Relaxed structures from a DFT study of HCl adsorbed on a free monolayer of WS2

They can include metastable forms and reference structures, such as a clean host or a free molecule. Learned potentials proposed many of the starting structures, and made any amorphous part.

A slab (ClHS32W16), relaxed in r2SCAN+rVV10 with the first atom held:
50
Lattice="12.6823 0 0 -6.3411 10.9832 0 0 0 20" pbc="T T F"
S 1.585 0.915 5
S 4.757 0.915 4.998
S 7.926 0.915 5
S 11.095 0.915 4.998
S -0.001 3.662 4.998
S 3.171 3.662 4.998
S 6.341 3.661 5
S 9.511 3.661 5
S -1.586 6.407 4.999
S 1.585 6.407 4.999
S 4.756 6.407 4.999
S 7.926 6.407 4.999
S -3.17 9.152 4.998
S 0 9.153 4.999
S 3.17 9.153 4.999
S 6.34 9.152 4.998
W -0.005 1.832 6.559
W 3.175 1.833 6.559
W 6.341 1.831 6.562
W 9.511 1.831 6.562
W -1.586 4.577 6.562
W 1.585 4.576 6.561
W 4.756 4.577 6.562
W 7.926 4.577 6.562
W -3.171 7.322 6.562
W -0.001 7.322 6.562
W 3.171 7.322 6.561
W 6.341 7.322 6.562
W -4.756 10.064 6.56
W -1.586 10.068 6.561
W 1.585 10.068 6.562
W 4.756 10.068 6.561
S 1.585 0.917 8.113
S 4.756 0.915 8.124
S 7.926 0.915 8.124
S 11.096 0.915 8.124
S -0.001 3.662 8.123
S 3.171 3.662 8.123
S 6.341 3.661 8.124
S 9.511 3.661 8.124
S -1.586 6.407 8.124
S 1.585 6.407 8.123
S 4.756 6.407 8.124
S 7.926 6.407 8.124
S -3.17 9.152 8.124
S -0.001 9.153 8.124
S 3.171 9.153 8.124
S 6.34 9.152 8.124
H 1.569 0.114 10.405
Cl -4.782 10.493 11.543

A slab (ClHS32W16), relaxed in r2SCAN+rVV10 with the first atom held:
50
Lattice="12.6823 0 0 -6.3411 10.9832 0 0 0 20" pbc="T T F"
S 1.585 0.915 5
S 4.754 0.915 5
S 7.925 0.915 5
S 11.095 0.915 4.999
S -0.001 3.661 5
S 3.169 3.66 4.999
S 6.341 3.66 5
S 9.511 3.661 5
S -1.586 6.407 5
S 1.584 6.407 5
S 4.755 6.407 4.999
S 7.926 6.407 5
S -3.171 9.152 5
S -0.001 9.152 5
S 3.169 9.152 5
S 6.34 9.152 4.999
W -0.002 1.831 6.561
W 3.17 1.831 6.564
W 6.34 1.83 6.562
W 9.511 1.83 6.562
W -1.586 4.576 6.563
W 1.585 4.576 6.562
W 4.755 4.576 6.561
W 7.925 4.576 6.562
W -3.171 7.322 6.563
W -0.001 7.322 6.562
W 3.17 7.322 6.562
W 6.34 7.322 6.562
W -4.757 10.067 6.561
W -1.587 10.068 6.562
W 1.584 10.068 6.562
W 4.755 10.068 6.562
S 1.582 0.913 8.122
S 4.755 0.915 8.126
S 7.925 0.915 8.124
S 11.096 0.915 8.124
S 0 3.66 8.125
S 3.17 3.663 8.124
S 6.339 3.661 8.124
S 9.511 3.661 8.125
S -1.586 6.407 8.125
S 1.585 6.406 8.124
S 4.755 6.406 8.124
S 7.925 6.407 8.124
S -3.172 9.153 8.125
S -0.001 9.153 8.125
S 3.17 9.152 8.124
S 6.34 9.152 8.124
Cl 2.704 1.733 11.339
H 3.421 2.299 12.236
